Relaxed structures from a DFT study of Sn on Si's site at the C core of the basal 90° Shockley partial in SiC (P63mc)

They can include metastable forms and reference structures, such as a clean host or a free molecule. Learned potentials proposed many of the starting structures, and made any amorphous part.

The defect in the dipole's cell (C448Si447Sn, charge -2), relaxed in r2SCAN:
896
Lattice="19.5527 -20.1928 -1.5565 17.7566 20.1928 1.5522 0 0 12.3107" pbc="T T T"
C 8.889 -5.505 -0.064
C 17.574 -17.966 -0.014
Si 19.364 -17.341 -0.007
C 19.456 -15.448 -0.011
Si 15.945 -14.797 -0.011
Si 21.243 -14.825 -0.012
C 15.977 -12.905 -0.011
C 21.291 -12.919 -0.013
Si 14.213 -12.278 -0.012
Si 19.519 -12.289 -0.012
Si 24.856 -12.308 -0.019
C 14.208 -10.403 -0.013
C 19.523 -10.395 -0.011
C 24.866 -10.394 -0.014
Si 12.433 -9.793 -0.014
Si 17.746 -9.767 -0.011
Si 23.085 -9.754 -0.012
Si 28.432 -9.755 -0.015
C 12.413 -7.918 -0.02
C 17.722 -7.873 -0.011
C 23.076 -7.842 -0.01
C 28.441 -7.827 -0.009
Si 8.884 -7.354 -0.036
Si 14.173 -7.285 -0.013
Si 19.491 -7.241 -0.009
Si 24.857 -7.195 -0.009
Si 30.233 -7.201 -0.016
C 14.133 -5.407 -0.009
C 19.439 -5.351 -0.008
C 24.83 -5.283 -0.003
C 30.26 -5.287 -0.021
Si 10.645 -4.887 -0.021
Si 5.404 -4.814 -0.021
Si 15.879 -4.751 -0.007
Si 21.204 -4.706 -0.009
Si 32.079 -4.687 -0.012
Si 26.62 -4.616 0.03
C 10.653 -3.055 -0.012
C 5.481 -2.931 -0.017
C 15.782 -2.862 0.001
C 21.091 -2.81 -0.011
C 32.161 -2.784 -0.016
Si 13.999 -2.262 0.005
Si 3.78 -2.237 0.011
Si 19.272 -2.198 -0.005
Si 24.647 -2.114 0.012
Si 30.373 -2.106 -0.029
C 13.804 -0.38 0.033
C 19.061 -0.313 -0.002
C 36.005 -0.306 -0.006
C 26.566 -2.684 0.09
C 4.036 -0.348 0.072
Si 5.908 0.242 0.125
Si 12.017 0.201 0.105
Si 27.17 0.537 0.37
Si 9.402 0.203 1.2
C 8.069 -3.028 1.36
Si 25.082 0.533 1.404
C 8.968 2.096 1.405
C 20.222 -17.98 1.534
Si 22.024 -17.363 1.538
C 22.118 -15.464 1.53
C 16.808 -15.432 1.527
Si 18.587 -14.812 1.526
Si 23.918 -14.848 1.523
C 13.331 -12.883 1.528
C 18.631 -12.912 1.527
C 23.959 -12.935 1.522
Si 16.864 -12.284 1.526
Si 22.184 -12.295 1.526
C 11.552 -10.412 1.526
C 16.863 -10.398 1.527
C 22.193 -10.391 1.527
C 27.541 -10.405 1.523
Si 9.776 -9.809 1.523
Si 15.088 -9.779 1.527
Si 20.411 -9.761 1.528
Si 25.76 -9.752 1.525
C 9.765 -7.944 1.51
C 15.064 -7.895 1.525
C 20.392 -7.861 1.529
C 25.761 -7.829 1.529
Si 11.531 -7.327 1.524
Si 16.827 -7.258 1.529
Si 22.168 -7.225 1.529
Si 27.548 -7.184 1.535
C 6.255 -5.458 1.515
C 11.509 -5.466 1.528
C 16.775 -5.373 1.532
C 22.121 -5.329 1.531
C 27.556 -5.266 1.546
Si 8.028 -4.877 1.456
Si 13.244 -4.79 1.53
Si 18.53 -4.727 1.532
Si 23.895 -4.674 1.534
Si 29.383 -4.654 1.532
C 2.881 -2.873 1.542
C 13.17 -2.901 1.542
C 18.419 -2.834 1.535
C 23.78 -2.78 1.536
C 29.452 -2.759 1.533
Si 6.367 -2.358 1.525
Si 11.394 -2.322 1.532
Si 16.618 -2.218 1.542
Si 21.944 -2.174 1.533
Si 33.115 -2.172 1.527
C 21.696 -0.291 1.531
C 33.358 -0.284 1.501
Si 19.899 0.328 1.541
Si 35.156 0.338 1.522
Si 29.927 0.397 1.525
C 19.729 2.222 1.542
Si 21.473 2.865 1.54
Si 31.858 2.892 1.541
C 5.245 4.7 1.538
C 10.691 4.663 1.529
C 16.076 4.715 1.543
C 21.401 4.751 1.545
C 31.925 4.78 1.543
Si 7.051 5.311 1.511
Si 12.472 5.32 1.538
Si 17.844 5.357 1.543
Si 28.431 5.455 1.547
C 7.081 7.235 1.528
C 12.448 7.233 1.54
C 17.803 7.252 1.543
C 23.122 7.283 1.547
C 28.43 7.321 1.543
Si 10.657 7.869 1.543
Si 16.017 7.871 1.544
Si 21.346 7.887 1.544
Si 26.656 7.913 1.548
C 10.66 9.783 1.545
C 16.009 9.766 1.544
C 21.331 9.765 1.542
C 26.646 9.775 1.538
Si 14.231 10.407 1.545
Si 19.559 10.396 1.543
Si 24.87 10.382 1.539
C 24.867 12.249 1.534
C 14.252 12.312 1.547
C 19.572 12.286 1.544
Si 16.039 12.932 1.546
Si 21.346 12.898 1.542
C 16.094 14.823 1.549
C 21.386 14.778 1.543
Si 17.888 15.45 1.549
Si 27.66 -2.09 1.607
C 11.149 -0.443 1.604
C 1.333 -0.318 1.551
C 16.403 -0.333 1.561
Si 3.137 0.306 1.571
Si 14.586 0.283 1.588
C 3.335 2.194 1.555
C 14.417 2.178 1.568
C 30.083 2.289 1.557
C 24.912 2.386 1.55
Si 5.154 2.798 1.55
Si 10.764 2.753 1.558
Si 16.173 2.823 1.554
Si 26.665 2.99 1.602
C 26.668 4.846 1.573
Si 23.152 5.404 1.551
C 17.999 17.343 1.555
Si 16.251 17.996 1.552
C 28.155 -0.239 1.736
C 6.736 -0.523 1.758
C 8.271 -0.527 2.47
Si 8.805 -2.358 2.905
Si 8.883 -7.343 3.045
C 8.877 -5.483 3.019
Si 10.617 -4.837 3.05
Si 24.687 -2.118 3.044
C 24.411 -0.235 3.001
C 30.818 -0.25 3.014
Si 22.558 0.36 3.05
Si 7.935 2.724 2.972
C 7.955 4.646 3.027
C 17.568 -17.965 3.065
Si 19.357 -17.341 3.066
C 19.452 -15.447 3.067
Si 15.954 -14.786 3.066
Si 21.241 -14.822 3.067
C 15.983 -12.898 3.067
C 21.289 -12.918 3.064
Si 14.215 -12.28 3.068
Si 19.518 -12.289 3.066
Si 24.859 -12.31 3.058
C 14.21 -10.406 3.066
C 19.523 -10.394 3.067
C 24.868 -10.396 3.064
Si 12.436 -9.798 3.064
Si 17.745 -9.768 3.067
Si 23.086 -9.755 3.066
Si 28.433 -9.757 3.064
C 12.419 -7.929 3.058
C 17.721 -7.874 3.067
C 23.076 -7.843 3.068
C 28.442 -7.829 3.073
Si 14.175 -7.286 3.063
Si 19.49 -7.242 3.068
Si 24.858 -7.197 3.069
Si 30.233 -7.202 3.075
C 14.135 -5.409 3.064
C 19.437 -5.352 3.071
C 24.832 -5.288 3.069
C 30.261 -5.288 3.083
Si 5.406 -4.818 3.064
Si 15.877 -4.748 3.07
Si 21.202 -4.707 3.07
Si 32.085 -4.695 3.074
Si 26.622 -4.619 3.075
C 5.491 -2.942 3.072
C 10.571 -2.947 3.059
C 15.775 -2.855 3.078
C 21.085 -2.815 3.071
C 32.179 -2.803 3.078
C 26.573 -2.688 3.079
Si 3.779 -2.246 3.08
Si 13.983 -2.25 3.085
Si 19.27 -2.199 3.075
Si 30.411 -2.11 3.07
C 3.965 -0.351 3.11
C 13.704 -0.368 3.14
C 19.053 -0.315 3.074
C 35.993 -0.303 3.075
Si 5.755 0.244 3.145
Si 0.495 0.326 3.095
Si 17.256 0.311 3.088
Si 32.561 0.363 3.05
C 6.059 2.134 3.067
C 11.664 2.115 3.111
C 17.085 2.205 3.087
C 22.357 2.248 3.08
C 32.707 2.255 3.075
C 27.526 2.376 3.148
Si 13.459 2.779 3.094
Si 18.835 2.844 3.081
Si 24.074 2.929 3.101
Si 34.485 2.872 3.077
Si 29.278 2.995 3.091
C 13.38 4.68 3.08
C 18.747 4.732 3.081
C 24.034 4.802 3.1
C 29.303 4.85 3.082
Si 9.759 5.281 3.066
Si 15.161 5.335 3.082
Si 20.506 5.374 3.083
Si 25.788 5.442 3.106
Si 31.076 5.434 3.082
C 9.763 7.212 3.076
C 15.126 7.239 3.082
C 20.467 7.263 3.083
C 25.774 7.31 3.091
Si 7.98 7.866 3.07
Si 13.336 7.863 3.082
Si 18.687 7.879 3.082
Si 23.999 7.902 3.085
Si 29.316 7.916 3.082
C 13.334 9.77 3.084
C 18.674 9.765 3.082
C 23.986 9.769 3.079
Si 11.554 10.425 3.083
Si 16.9 10.4 3.083
Si 22.213 10.39 3.081
C 11.569 12.347 3.086
C 16.919 12.297 3.084
C 22.217 12.269 3.08
Si 18.699 12.919 3.084
Si 23.991 12.867 3.073
Si 13.366 12.955 3.084
C 18.751 14.806 3.086
C 13.41 14.852 3.085
Si 20.535 15.428 3.084
Si 15.219 15.468 3.087
C 15.324 17.363 3.088
Si 18.904 17.982 3.095
Si 11.819 0.213 3.192
Si 27.878 0.563 3.443
Si 8.331 0.215 4.295
C 8.053 -3.009 4.494
Si 29.968 0.538 4.472
C 8.791 2.082 4.503
C 20.219 -17.977 4.604
Si 22.024 -17.355 4.607
C 22.117 -15.461 4.602
C 16.806 -15.435 4.606
Si 18.588 -14.81 4.607
Si 23.915 -14.85 4.595
C 13.328 -12.891 4.607
C 18.63 -12.912 4.606
C 23.959 -12.935 4.597
Si 16.864 -12.283 4.607
Si 22.183 -12.295 4.602
C 11.553 -10.412 4.603
C 16.863 -10.397 4.606
C 22.193 -10.392 4.604
C 27.54 -10.405 4.6
Si 9.777 -9.811 4.598
Si 15.088 -9.777 4.604
Si 20.411 -9.761 4.605
Si 25.761 -9.751 4.603
C 9.766 -7.948 4.583
C 15.063 -7.892 4.604
C 20.393 -7.859 4.607
C 25.761 -7.827 4.607
Si 11.53 -7.327 4.589
Si 16.826 -7.258 4.606
Si 22.171 -7.222 4.607
Si 27.544 -7.176 4.612
C 6.255 -5.464 4.596
C 11.509 -5.464 4.582
C 16.774 -5.372 4.609
C 22.127 -5.324 4.608
C 27.535 -5.243 4.624
Si 8.019 -4.869 4.555
Si 13.25 -4.801 4.603
Si 18.53 -4.726 4.61
Si 23.905 -4.668 4.606
Si 29.339 -4.604 4.609
C 2.885 -2.868 4.62
C 13.183 -2.921 4.613
C 18.416 -2.834 4.613
C 23.813 -2.765 4.599
C 29.337 -2.632 4.605
Si 11.414 -2.37 4.625
Si 6.371 -2.297 4.607
Si 16.616 -2.217 4.617
Si 21.956 -2.172 4.603
Si 33.124 -2.172 4.608
C 1.352 -0.318 4.641
C 16.411 -0.331 4.624
C 21.698 -0.293 4.58
C 33.355 -0.283 4.606
Si 14.6 0.286 4.64
Si 19.899 0.327 4.602
Si 35.153 0.34 4.618
Si 25.119 0.388 4.601
C 3.358 2.19 4.633
C 14.406 2.18 4.624
C 19.729 2.221 4.617
C 24.958 2.287 4.632
C 30.14 2.389 4.62
Si 10.68 2.684 4.601
Si 5.191 2.785 4.63
Si 16.169 2.824 4.622
Si 21.469 2.866 4.617
Si 31.893 2.935 4.618
C 10.656 4.621 4.611
C 5.255 4.691 4.615
C 16.077 4.714 4.62
C 21.398 4.752 4.621
C 26.666 4.834 4.649
C 31.942 4.808 4.619
Si 7.061 5.296 4.588
Si 12.453 5.296 4.617
Si 17.845 5.357 4.62
Si 23.146 5.416 4.627
Si 28.432 5.445 4.631
C 7.085 7.225 4.605
C 12.44 7.217 4.618
C 17.803 7.252 4.621
C 23.119 7.291 4.624
C 28.431 7.315 4.623
Si 10.655 7.857 4.615
Si 16.017 7.871 4.62
Si 21.344 7.89 4.622
Si 26.657 7.912 4.626
C 10.66 9.776 4.619
C 16.009 9.766 4.621
C 21.329 9.767 4.62
C 26.646 9.773 4.615
Si 14.231 10.407 4.621
Si 19.559 10.397 4.621
Si 24.871 10.383 4.617
C 14.251 12.313 4.623
C 19.571 12.286 4.622
C 24.867 12.253 4.611
Si 16.039 12.932 4.623
Si 21.346 12.898 4.619
C 16.093 14.824 4.625
C 21.386 14.777 4.621
Si 17.888 15.452 4.626
C 17.998 17.348 4.632
Si 16.247 17.998 4.629
Si 27.383 -2.063 4.673
C 6.586 -0.403 4.687
Si 3.168 0.302 4.664
Si 26.671 2.972 4.674
C 11.023 -0.543 4.835
C 26.893 -0.232 4.798
C 9.479 -0.558 5.511
Si 8.971 -2.389 5.968
C 17.573 -17.966 6.14
Si 19.364 -17.341 6.147
C 19.456 -15.448 6.144
Si 15.945 -14.797 6.145
Si 21.243 -14.825 6.142
C 15.977 -12.905 6.144
C 21.291 -12.919 6.143
Si 14.213 -12.278 6.144
Si 19.519 -12.289 6.144
Si 24.856 -12.308 6.135
C 14.208 -10.403 6.143
C 19.523 -10.395 6.144
C 24.866 -10.394 6.141
Si 12.433 -9.793 6.141
Si 17.746 -9.767 6.144
Si 23.085 -9.754 6.143
Si 28.432 -9.755 6.139
C 12.413 -7.919 6.136
C 17.721 -7.873 6.144
C 23.076 -7.842 6.145
C 28.441 -7.827 6.146
Si 8.883 -7.356 6.119
Si 14.173 -7.285 6.143
Si 19.491 -7.241 6.146
Si 24.857 -7.195 6.146
Si 30.233 -7.201 6.138
C 8.888 -5.508 6.091
C 14.132 -5.408 6.146
C 19.438 -5.351 6.147
C 30.26 -5.287 6.134
Si 10.643 -4.893 6.134
Si 5.405 -4.813 6.133
Si 15.877 -4.749 6.148
Si 21.204 -4.706 6.146
Si 32.079 -4.687 6.143
C 10.649 -3.065 6.143
C 5.484 -2.928 6.134
C 21.091 -2.811 6.144
C 32.161 -2.784 6.139
Si 19.272 -2.198 6.149
Si 30.373 -2.106 6.127
C 24.235 -0.26 6.104
C 36.005 -0.306 6.149
C 30.638 -0.217 6.079
Si 22.493 0.351 6.13
Si 32.495 0.373 6.126
C 11.689 2.119 6.122
Si 7.943 2.721 6.092
C 7.957 4.647 6.127
Si 9.759 5.286 6.145
Si 7.981 7.865 6.146
C 24.83 -5.283 6.152
Si 26.62 -4.616 6.185
C 15.777 -2.858 6.156
C 26.566 -2.684 6.245
Si 13.991 -2.255 6.158
Si 3.783 -2.235 6.165
Si 24.647 -2.114 6.168
C 13.787 -0.367 6.182
C 4.044 -0.346 6.225
C 19.062 -0.313 6.152
Si 11.988 0.224 6.222
Si 0.488 0.327 6.165
Si 17.251 0.31 6.164
C 6.09 2.141 6.183
C 17.082 2.204 6.158
C 22.348 2.247 6.152
C 32.695 2.255 6.155
C 27.516 2.354 6.226
Si 13.471 2.793 6.15
Si 18.834 2.841 6.157
Si 24.069 2.933 6.154
Si 29.273 2.947 6.175
Si 34.477 2.865 6.156
C 13.386 4.688 6.156
C 18.747 4.73 6.159
C 24.032 4.803 6.159
C 29.296 4.82 6.168
Si 15.164 5.338 6.157
Si 20.506 5.373 6.16
Si 25.788 5.441 6.181
Si 31.068 5.42 6.16
C 9.764 7.215 6.151
C 15.128 7.241 6.158
C 20.467 7.262 6.16
C 25.773 7.309 6.167
Si 13.337 7.862 6.156
Si 18.687 7.879 6.16
Si 23.998 7.902 6.163
Si 29.317 7.917 6.16
C 13.335 9.768 6.157
C 18.674 9.765 6.16
C 23.986 9.769 6.157
Si 11.556 10.42 6.157
Si 16.9 10.4 6.16
Si 22.213 10.39 6.158
C 11.575 12.336 6.162
C 16.919 12.298 6.162
C 22.217 12.268 6.157
Si 18.699 12.919 6.161
Si 23.991 12.864 6.152
Si 13.368 12.952 6.163
C 13.416 14.849 6.167
C 18.751 14.807 6.163
Si 20.536 15.43 6.162
Si 15.222 15.467 6.166
C 15.33 17.363 6.169
Si 18.907 17.982 6.174
Si 5.922 0.247 6.277
Si 27.171 0.537 6.525
Si 9.398 0.2 7.361
C 8.067 -3.031 7.515
Si 8.027 -4.879 7.611
Si 25.082 0.533 7.559
C 8.965 2.093 7.574
Si 10.762 2.752 7.64
C 20.222 -17.981 7.687
Si 22.024 -17.364 7.688
C 22.118 -15.465 7.684
C 16.808 -15.432 7.682
Si 18.587 -14.813 7.682
Si 23.918 -14.849 7.677
C 13.331 -12.883 7.683
C 18.631 -12.912 7.682
C 23.96 -12.935 7.677
Si 16.864 -12.284 7.682
Si 22.184 -12.295 7.681
C 11.552 -10.412 7.681
C 16.863 -10.398 7.682
C 22.193 -10.391 7.682
C 27.537 -10.398 7.678
Si 9.776 -9.809 7.679
Si 15.088 -9.779 7.682
Si 20.411 -9.762 7.683
Si 25.758 -9.749 7.68
C 9.765 -7.944 7.666
C 15.064 -7.895 7.681
C 20.392 -7.861 7.684
C 25.76 -7.827 7.685
Si 11.531 -7.327 7.681
Si 16.827 -7.258 7.683
Si 22.168 -7.225 7.684
Si 27.548 -7.184 7.69
C 6.255 -5.459 7.669
C 11.509 -5.466 7.684
C 16.775 -5.373 7.686
C 22.121 -5.329 7.686
C 27.556 -5.266 7.702
Si 13.244 -4.79 7.684
Si 18.53 -4.727 7.686
Si 23.895 -4.673 7.689
Si 29.383 -4.654 7.688
C 2.881 -2.873 7.694
C 13.17 -2.901 7.696
C 18.419 -2.834 7.689
C 23.78 -2.78 7.691
C 29.452 -2.758 7.688
Si 6.365 -2.36 7.679
Si 11.394 -2.322 7.676
Si 16.618 -2.218 7.695
Si 21.944 -2.174 7.688
Si 33.115 -2.172 7.682
C 11.151 -0.444 7.736
C 1.332 -0.318 7.704
C 16.402 -0.333 7.711
C 21.696 -0.291 7.686
C 33.358 -0.284 7.656
Si 3.136 0.306 7.721
Si 14.585 0.284 7.732
Si 19.899 0.328 7.695
Si 35.156 0.338 7.677
Si 29.927 0.398 7.68
C 3.332 2.194 7.699
C 14.413 2.179 7.691
C 19.729 2.222 7.697
C 30.083 2.289 7.713
C 24.912 2.386 7.706
Si 5.15 2.799 7.686
Si 16.171 2.823 7.693
Si 21.473 2.865 7.695
Si 31.858 2.892 7.697
C 5.244 4.701 7.689
C 10.691 4.662 7.688
C 16.075 4.715 7.697
C 21.401 4.751 7.7
C 26.668 4.846 7.728
C 31.925 4.78 7.699
Si 7.051 5.311 7.665
Si 12.471 5.319 7.695
Si 17.844 5.357 7.697
Si 23.152 5.404 7.706
Si 28.431 5.455 7.703
C 7.081 7.234 7.681
C 12.447 7.233 7.698
C 17.803 7.252 7.698
C 23.122 7.283 7.702
C 28.43 7.321 7.698
Si 10.657 7.868 7.688
Si 16.017 7.871 7.697
Si 21.346 7.887 7.699
Si 26.656 7.913 7.703
C 10.66 9.783 7.694
C 16.009 9.766 7.698
C 21.331 9.765 7.697
C 26.646 9.775 7.693
Si 14.231 10.407 7.697
Si 19.559 10.396 7.698
Si 24.87 10.381 7.695
C 24.866 12.248 7.689
C 14.252 12.312 7.7
C 19.572 12.286 7.699
Si 16.039 12.932 7.701
Si 21.347 12.899 7.697
C 16.094 14.823 7.704
C 21.387 14.779 7.697
Si 17.888 15.45 7.704
C 17.999 17.344 7.709
Si 16.251 17.996 7.707
Si 27.66 -2.09 7.762
Si 26.665 2.99 7.757
C 6.732 -0.526 7.912
C 28.155 -0.239 7.892
C 8.263 -0.534 8.628
Si 8.803 -2.36 9.058
C 11.762 2.063 9.098
Si 7.872 2.719 9.106
C 17.57 -17.966 9.221
Si 19.359 -17.342 9.222
C 19.453 -15.447 9.222
Si 15.954 -14.787 9.222
Si 21.242 -14.823 9.222
C 15.983 -12.898 9.223
C 21.29 -12.919 9.22
Si 14.215 -12.28 9.223
Si 19.518 -12.289 9.222
Si 24.859 -12.309 9.214
C 14.21 -10.406 9.222
C 19.523 -10.395 9.222
C 24.867 -10.394 9.219
Si 12.436 -9.797 9.219
Si 17.745 -9.768 9.222
Si 23.085 -9.755 9.221
Si 28.431 -9.753 9.219
C 12.419 -7.928 9.214
C 17.721 -7.875 9.222
C 23.075 -7.843 9.223
C 28.441 -7.826 9.228
Si 8.883 -7.341 9.2
Si 14.175 -7.286 9.218
Si 19.49 -7.242 9.223
Si 24.857 -7.196 9.224
Si 30.233 -7.201 9.23
C 8.878 -5.481 9.175
C 14.135 -5.408 9.219
C 19.437 -5.352 9.226
C 24.832 -5.287 9.224
C 30.262 -5.287 9.239
Si 5.405 -4.821 9.218
Si 10.618 -4.832 9.205
Si 15.879 -4.75 9.225
Si 21.202 -4.707 9.225
Si 32.085 -4.695 9.229
Si 26.622 -4.618 9.231
C 5.487 -2.947 9.224
C 10.574 -2.937 9.213
C 15.779 -2.858 9.232
C 21.085 -2.815 9.226
C 32.18 -2.803 9.233
C 26.573 -2.687 9.234
Si 13.99 -2.256 9.238
Si 3.775 -2.248 9.234
Si 19.27 -2.199 9.229
Si 24.686 -2.118 9.2
Si 30.411 -2.11 9.225
C 19.051 -0.315 9.228
C 35.992 -0.303 9.23
C 24.411 -0.236 9.157
C 30.818 -0.25 9.17
Si 0.495 0.325 9.248
Si 17.253 0.311 9.24
Si 22.558 0.36 9.205
Si 32.561 0.362 9.206
C 6.017 2.131 9.206
C 17.077 2.205 9.237
C 22.356 2.248 9.236
C 32.708 2.255 9.231
Si 13.487 2.781 9.223
Si 18.831 2.843 9.234
Si 34.486 2.871 9.232
Si 29.278 2.995 9.247
C 7.952 4.646 9.183
C 13.382 4.685 9.237
C 18.746 4.732 9.236
C 29.303 4.85 9.238
Si 9.75 5.321 9.208
Si 15.163 5.338 9.237
Si 20.505 5.374 9.238
Si 31.076 5.434 9.237
C 9.755 7.239 9.218
C 15.128 7.242 9.236
C 20.467 7.263 9.238
C 25.774 7.31 9.246
Si 7.976 7.877 9.222
Si 13.34 7.873 9.235
Si 18.687 7.879 9.237
Si 23.998 7.902 9.241
Si 29.316 7.916 9.237
C 13.335 9.777 9.236
C 18.674 9.765 9.237
C 23.985 9.769 9.235
Si 11.553 10.426 9.236
Si 16.899 10.401 9.237
Si 22.213 10.39 9.236
C 11.569 12.347 9.24
C 16.918 12.298 9.239
C 22.217 12.269 9.235
Si 18.698 12.919 9.239
Si 23.99 12.867 9.228
Si 13.366 12.954 9.238
C 18.751 14.806 9.241
C 13.41 14.852 9.24
Si 20.535 15.427 9.239
Si 15.22 15.468 9.242
C 15.325 17.363 9.243
Si 18.903 17.982 9.248
C 3.954 -0.355 9.262
C 13.721 -0.379 9.289
Si 5.738 0.239 9.294
Si 11.859 0.195 9.306
C 27.526 2.376 9.303
Si 24.074 2.929 9.256
C 24.034 4.802 9.255
Si 25.788 5.442 9.262
Si 27.878 0.563 9.598
Si 8.282 0.181 10.452
Si 29.968 0.538 10.627
C 9.767 -7.946 10.739
Si 11.53 -7.324 10.744
C 11.509 -5.46 10.737
Si 8.018 -4.867 10.711
C 8.05 -3.006 10.651
C 21.696 -0.292 10.735
C 8.572 2.026 10.659
Si 7.059 5.299 10.743
C 20.22 -17.978 10.762
Si 22.026 -17.356 10.768
C 22.118 -15.462 10.759
C 16.807 -15.435 10.761
Si 23.916 -14.851 10.753
Si 18.588 -14.811 10.763
C 13.328 -12.891 10.762
C 18.63 -12.912 10.761
C 23.96 -12.936 10.753
Si 16.864 -12.283 10.762
Si 22.184 -12.295 10.758
C 11.553 -10.412 10.758
C 16.863 -10.397 10.761
C 22.193 -10.392 10.76
C 27.536 -10.398 10.755
Si 9.777 -9.81 10.754
Si 15.088 -9.777 10.76
Si 20.411 -9.761 10.761
Si 25.759 -9.747 10.758
C 15.064 -7.892 10.759
C 20.393 -7.859 10.762
C 25.759 -7.825 10.763
Si 16.826 -7.258 10.761
Si 22.171 -7.221 10.762
Si 27.543 -7.175 10.768
C 6.255 -5.464 10.752
C 16.775 -5.373 10.764
C 22.127 -5.324 10.764
C 27.535 -5.243 10.78
Si 13.25 -4.8 10.758
Si 18.53 -4.727 10.765
Si 23.905 -4.667 10.762
Si 29.339 -4.604 10.765
C 2.884 -2.869 10.776
C 13.187 -2.919 10.768
C 18.418 -2.834 10.768
C 23.813 -2.765 10.755
C 29.337 -2.632 10.761
Si 11.419 -2.358 10.78
Si 6.36 -2.308 10.763
Si 16.618 -2.219 10.772
Si 21.955 -2.172 10.758
Si 33.124 -2.172 10.764
Si 27.383 -2.063 10.828
C 6.555 -0.422 10.842
C 1.349 -0.319 10.796
C 16.413 -0.333 10.779
C 33.356 -0.283 10.762
Si 3.163 0.3 10.82
Si 14.603 0.282 10.797
Si 19.897 0.327 10.757
Si 35.154 0.34 10.774
Si 25.119 0.388 10.756
C 3.349 2.188 10.789
C 14.404 2.177 10.78
C 19.724 2.221 10.772
C 24.958 2.287 10.788
C 30.141 2.389 10.775
Sn 10.628 2.655 10.773
Si 5.175 2.784 10.784
Si 16.168 2.824 10.777
Si 21.466 2.865 10.772
Si 31.893 2.935 10.774
Si 26.671 2.972 10.83
C 5.252 4.69 10.77
C 16.078 4.715 10.775
C 10.656 4.804 10.766
C 21.397 4.752 10.776
C 26.666 4.834 10.804
C 31.943 4.808 10.774
Si 12.467 5.336 10.772
Si 17.845 5.357 10.775
Si 23.145 5.415 10.782
Si 28.432 5.445 10.787
C 7.087 7.23 10.76
C 12.453 7.245 10.773
C 17.804 7.253 10.776
C 23.118 7.29 10.779
C 28.43 7.315 10.778
Si 10.654 7.864 10.77
Si 16.018 7.873 10.775
Si 21.343 7.89 10.777
Si 26.657 7.912 10.782
C 10.659 9.782 10.774
C 16.009 9.767 10.776
C 21.329 9.767 10.775
C 26.646 9.773 10.771
Si 14.231 10.41 10.776
Si 19.558 10.397 10.776
Si 24.871 10.384 10.772
C 14.251 12.315 10.778
C 19.57 12.285 10.777
C 24.868 12.254 10.767
Si 16.039 12.933 10.778
Si 21.345 12.897 10.775
C 16.093 14.824 10.78
C 21.385 14.776 10.776
Si 17.888 15.452 10.781
C 17.998 17.348 10.787
Si 16.247 17.997 10.784
C 11.041 -0.518 10.993
C 26.892 -0.232 10.953
C 9.481 -0.547 11.659
Si 8.974 -2.384 12.123
C 30.638 -0.217 12.235
C 24.234 -0.26 12.259
Si 0.488 0.326 12.322
Si 17.249 0.31 12.322
Si 22.492 0.351 12.285
Si 32.496 0.373 12.281
C 17.075 2.204 12.319
C 22.347 2.247 12.307
C 32.696 2.255 12.31
Si 7.885 2.716 12.266
Si 13.506 2.794 12.336
Si 18.831 2.841 12.314
Si 24.068 2.933 12.309
Si 29.273 2.947 12.33
Si 34.478 2.865 12.312
C 7.954 4.648 12.282
C 13.388 4.692 12.31
C 18.746 4.73 12.315
C 24.032 4.804 12.314
C 29.296 4.82 12.324
Si 9.751 5.327 12.313
Si 15.166 5.341 12.313
Si 20.506 5.373 12.316
Si 25.788 5.441 12.336
Si 31.068 5.42 12.315
C 9.756 7.243 12.321
C 15.13 7.244 12.314
C 20.467 7.262 12.316
C 25.773 7.309 12.322
Si 7.976 7.877 12.305
Si 13.341 7.873 12.314
Si 18.687 7.879 12.315
Si 23.998 7.902 12.318
Si 29.317 7.917 12.315
C 13.337 9.775 12.316
C 18.674 9.765 12.315
C 23.986 9.769 12.312
Si 11.555 10.421 12.315
Si 16.899 10.4 12.316
Si 22.213 10.39 12.313
C 11.574 12.337 12.318
C 16.918 12.298 12.317
C 22.217 12.269 12.312
Si 18.698 12.919 12.316
Si 23.991 12.865 12.307
Si 13.368 12.952 12.32
C 13.416 14.849 12.323
C 18.751 14.807 12.319
Si 20.535 15.429 12.318
Si 15.222 15.467 12.321
C 15.33 17.363 12.324
Si 18.906 17.982 12.33
C 6.055 2.138 12.352
C 27.516 2.354 12.381
C 11.794 2.07 12.454
